Relaxed surfaces of Mn2TeO6 (P42/mnm)

Miller indices refer to the conventional cell with roughly a = 4.7 Å, c = 8.8 Å. A slab's termination, or an adsorbate's site, needn't be the most stable one. Unless it was free, the lattice is the bulk crystal's, which may come from another functional.

A (110) slab (12 Mn, 36 O and 6 Te atoms), relaxed in r2SCAN+U:
54
Lattice="6.6724 0 0 0 8.8608 0 0 0 23.6265" pbc="T T F"
O 6.657 2.947 5.909
O 0 5.918 5.909
O 6.664 0.002 6.125
O 2.058 4.419 7.04
O 4.6 4.444 7.041
O 2.09 1.468 7.148
Te 6.665 4.433 7.064
O 4.568 7.395 7.149
O 4.569 1.464 7.158
Mn 6.669 1.466 7.199
Mn 3.337 2.982 7.197
Mn 3.321 5.881 7.197
O 2.089 7.4 7.156
Mn 6.662 7.399 7.199
Te 3.329 0.001 7.389
O 6.663 3.033 8.406
O 6.668 5.833 8.406
O 6.665 0.003 8.61
O 3.328 0.001 9.282
O 3.328 2.973 9.313
O 3.331 5.89 9.312
Te 6.665 0.003 10.563
O 1.229 1.488 10.562
Mn 3.327 1.521 10.563
O 5.418 1.473 10.563
Mn 6.659 2.977 10.563
O 1.356 4.438 10.562
Te 3.328 4.433 10.562
O 5.303 4.428 10.563
Mn 6.67 5.889 10.563
Mn 3.33 7.345 10.562
O 1.239 7.392 10.562
O 5.428 7.379 10.563
O 3.327 0.004 11.847
O 3.327 2.974 11.812
O 3.331 5.895 11.81
O 6.668 0.002 12.516
O 6.665 3.032 12.719
O 6.67 5.834 12.719
Te 3.33 0.004 13.738
Mn 6.669 1.467 13.927
Mn 3.338 2.985 13.929
Mn 3.322 5.884 13.928
Mn 6.662 7.4 13.927
O 2.091 1.47 13.982
O 4.57 1.467 13.968
O 2.09 7.402 13.972
O 4.569 7.398 13.976
O 2.059 4.422 14.084
O 4.601 4.446 14.081
Te 6.666 4.433 14.06
O 6.664 0.003 15.001
O 6.658 2.949 15.217
O 0 5.918 15.216

A (110) slab with OH added as an adsorbate (1 H, 12 Mn, 37 O and 6 Te atoms, net moment 1 μB), relaxed in r2SCAN+U with the first 18 atoms held:
56
Lattice="6.6724 0 0 0 8.8608 0 0 0 23.6265" pbc="T T F"
O 6.657 2.947 5.909
O 0 5.918 5.909
O 6.664 0.002 6.125
O 2.058 4.419 7.04
O 4.6 4.444 7.041
O 2.09 1.468 7.148
Te 6.665 4.433 7.064
O 4.568 7.395 7.149
O 4.569 1.464 7.158
Mn 6.669 1.466 7.199
Mn 3.337 2.982 7.197
Mn 3.321 5.881 7.197
O 2.089 7.4 7.156
Mn 6.662 7.399 7.199
Te 3.329 0.001 7.389
O 6.663 3.033 8.406
O 6.668 5.833 8.406
O 6.665 0.003 8.61
O 3.343 2.952 9.319
O 3.347 5.915 9.319
O 3.34 8.86 9.286
O 1.24 1.492 10.536
Mn 6.668 2.979 10.527
O 1.356 4.441 10.527
Te 3.334 4.434 10.538
Mn 0.009 5.893 10.543
Te 0.008 0.011 10.553
Mn 3.337 1.494 10.604
O 5.429 1.474 10.565
O 5.313 4.428 10.562
O 1.247 7.398 10.563
Mn 3.342 7.369 10.607
O 5.446 7.388 10.588
O 3.316 2.996 11.804
O 3.322 5.866 11.806
O 3.326 0.006 11.898
O 0.039 0.027 12.52
O 0.048 3.003 12.688
O 0.052 5.81 12.707
O 4.647 1.498 13.772
O 4.593 7.343 13.813
Mn 6.671 1.44 13.889
O 2.091 1.456 13.911
Mn 3.357 2.977 13.873
Mn 3.346 5.877 13.887
Mn 0.015 7.369 13.897
O 2.13 7.389 13.947
Te 3.378 8.845 13.889
Te 0.02 4.395 14.025
O 4.625 4.396 14.044
O 2.085 4.384 14.099
O 6.592 0.026 14.969
O 6.658 2.83 15.14
O 6.671 5.835 15.213
O 3.528 0.064 15.793
H 4.482 0.048 15.997

A (110) slab with OH added as an adsorbate (1 H, 12 Mn, 37 O and 6 Te atoms, net moment 1 μB), relaxed in r2SCAN+U with the first 18 atoms held:
56
Lattice="6.6724 0 0 0 8.8608 0 0 0 23.6265" pbc="T T F"
O 6.657 2.947 5.909
O 0 5.918 5.909
O 6.664 0.002 6.125
O 2.058 4.419 7.04
O 4.6 4.444 7.041
O 2.09 1.468 7.148
Te 6.665 4.433 7.064
O 4.568 7.395 7.149
O 4.569 1.464 7.158
Mn 6.669 1.466 7.199
Mn 3.337 2.982 7.197
Mn 3.321 5.881 7.197
O 2.089 7.4 7.156
Mn 6.662 7.399 7.199
Te 3.329 0.001 7.389
O 6.663 3.033 8.406
O 6.668 5.833 8.406
O 6.665 0.003 8.61
O 3.342 5.89 9.296
O 3.334 8.859 9.285
O 3.335 2.92 9.385
Te 6.671 0.018 10.542
Mn 6.662 2.997 10.505
Te 3.334 4.447 10.547
O 5.32 4.438 10.536
O 1.351 4.457 10.519
Mn 0.008 5.906 10.509
O 1.247 7.416 10.547
O 1.236 1.502 10.553
O 5.416 1.481 10.565
Mn 3.337 7.398 10.587
O 5.438 7.398 10.558
Mn 3.332 1.498 10.707
O 3.333 5.929 11.767
O 3.32 3.096 11.895
O 3.327 0.034 11.959
O 0.014 0.03 12.517
O 0.029 3.081 12.622
O 0.023 5.89 12.635
O 2.013 1.641 13.73
O 4.682 1.639 13.666
Mn 0.008 1.546 13.823
Mn 3.346 5.93 13.827
O 2.02 7.342 13.842
O 4.673 7.332 13.826
Mn 3.368 3.038 13.912
Te 0.025 4.48 13.937
O 4.631 4.491 13.922
Mn 6.671 7.416 13.858
Te 3.336 0.074 13.983
O 2.069 4.478 13.976
O 6.663 0.068 14.881
O 6.633 2.963 15.094
O 6.669 5.98 15.11
O 3.437 2.842 15.691
H 4.371 2.856 15.957

A (110) slab with OH added as an adsorbate (1 H, 12 Mn, 37 O and 6 Te atoms, net moment 1 μB), relaxed in r2SCAN+U with the first 18 atoms held:
56
Lattice="6.6724 0 0 0 8.8608 0 0 0 23.6265" pbc="T T F"
O 6.657 2.947 5.909
O 0 5.918 5.909
O 6.664 0.002 6.125
O 2.058 4.419 7.04
O 4.6 4.444 7.041
O 2.09 1.468 7.148
Te 6.665 4.433 7.064
O 4.568 7.395 7.149
O 4.569 1.464 7.158
Mn 6.669 1.466 7.199
Mn 3.337 2.982 7.197
Mn 3.321 5.881 7.197
O 2.089 7.4 7.156
Mn 6.662 7.399 7.199
Te 3.329 0.001 7.389
O 6.663 3.033 8.406
O 6.668 5.833 8.406
O 6.665 0.003 8.61
O 3.34 0.003 9.286
O 3.34 2.947 9.322
O 3.345 5.908 9.314
Mn 6.666 2.975 10.543
O 1.355 4.44 10.527
Te 3.332 4.434 10.537
Mn 0.007 5.889 10.528
O 1.25 7.392 10.538
O 1.234 1.484 10.562
Mn 3.336 1.498 10.613
O 5.432 1.467 10.588
O 5.312 4.426 10.562
Mn 3.338 7.374 10.599
O 5.44 7.379 10.563
Te 0.005 8.857 10.553
O 3.313 3.009 11.811
O 3.323 5.879 11.799
O 3.324 0.008 11.9
O 0.039 8.846 12.522
O 0.053 3.059 12.708
O 0.048 5.867 12.687
O 4.594 1.531 13.813
O 4.654 7.372 13.771
Te 3.383 0.026 13.891
Mn 0.018 1.502 13.898
Mn 3.347 2.994 13.891
Mn 3.356 5.895 13.868
O 2.099 7.415 13.907
Mn 6.668 7.431 13.886
O 2.13 1.478 13.96
Te 0.022 4.477 14.025
O 4.623 4.482 14.043
O 2.083 4.481 14.1
O 6.587 8.844 14.967
O 6.669 6.043 15.139
O 6.67 3.036 15.212
O 3.539 8.802 15.795
H 4.49 8.814 16.003

A (110) slab (12 Mn, 36 O and 6 Te atoms), relaxed in r2SCAN+U with the first 18 atoms held:
54
Lattice="6.6724 0 0 0 8.8608 0 0 0 23.6265" pbc="T T F"
O 6.657 2.947 5.909
O 0 5.918 5.909
O 6.664 0.002 6.125
O 2.058 4.419 7.04
O 4.6 4.444 7.041
O 2.09 1.468 7.148
Te 6.665 4.433 7.064
O 4.568 7.395 7.149
O 4.569 1.464 7.158
Mn 6.669 1.466 7.199
Mn 3.337 2.982 7.197
Mn 3.321 5.881 7.197
O 2.089 7.4 7.156
Mn 6.662 7.399 7.199
Te 3.329 0.001 7.389
O 6.663 3.033 8.406
O 6.668 5.833 8.406
O 6.665 0.003 8.61
O 3.327 0.002 9.298
O 3.324 2.939 9.311
O 3.33 5.922 9.305
Mn 6.656 2.978 10.515
O 1.348 4.442 10.521
Te 3.327 4.435 10.508
O 5.307 4.428 10.519
Mn 6.671 5.892 10.516
Te 6.663 0.005 10.551
O 1.223 1.485 10.563
Mn 3.325 1.488 10.634
O 5.418 1.47 10.563
O 1.236 7.401 10.565
Mn 3.33 7.382 10.627
O 5.431 7.384 10.562
O 3.323 3.015 11.789
O 3.332 5.865 11.783
O 3.328 0.01 11.973
O 6.661 0.007 12.533
O 6.663 3.043 12.659
O 6.66 5.833 12.659
O 1.994 1.593 13.842
O 4.656 1.592 13.833
Mn 3.325 5.88 13.848
O 1.997 7.287 13.828
O 4.658 7.283 13.842
Mn 6.663 1.504 13.868
Mn 3.328 2.998 13.853
Mn 6.66 7.372 13.866
Te 3.325 0.009 13.978
O 2.05 4.434 14.048
O 4.602 4.443 14.049
Te 6.663 4.438 13.981
O 6.662 0.008 14.906
O 6.662 2.924 15.137
O 6.664 5.952 15.136
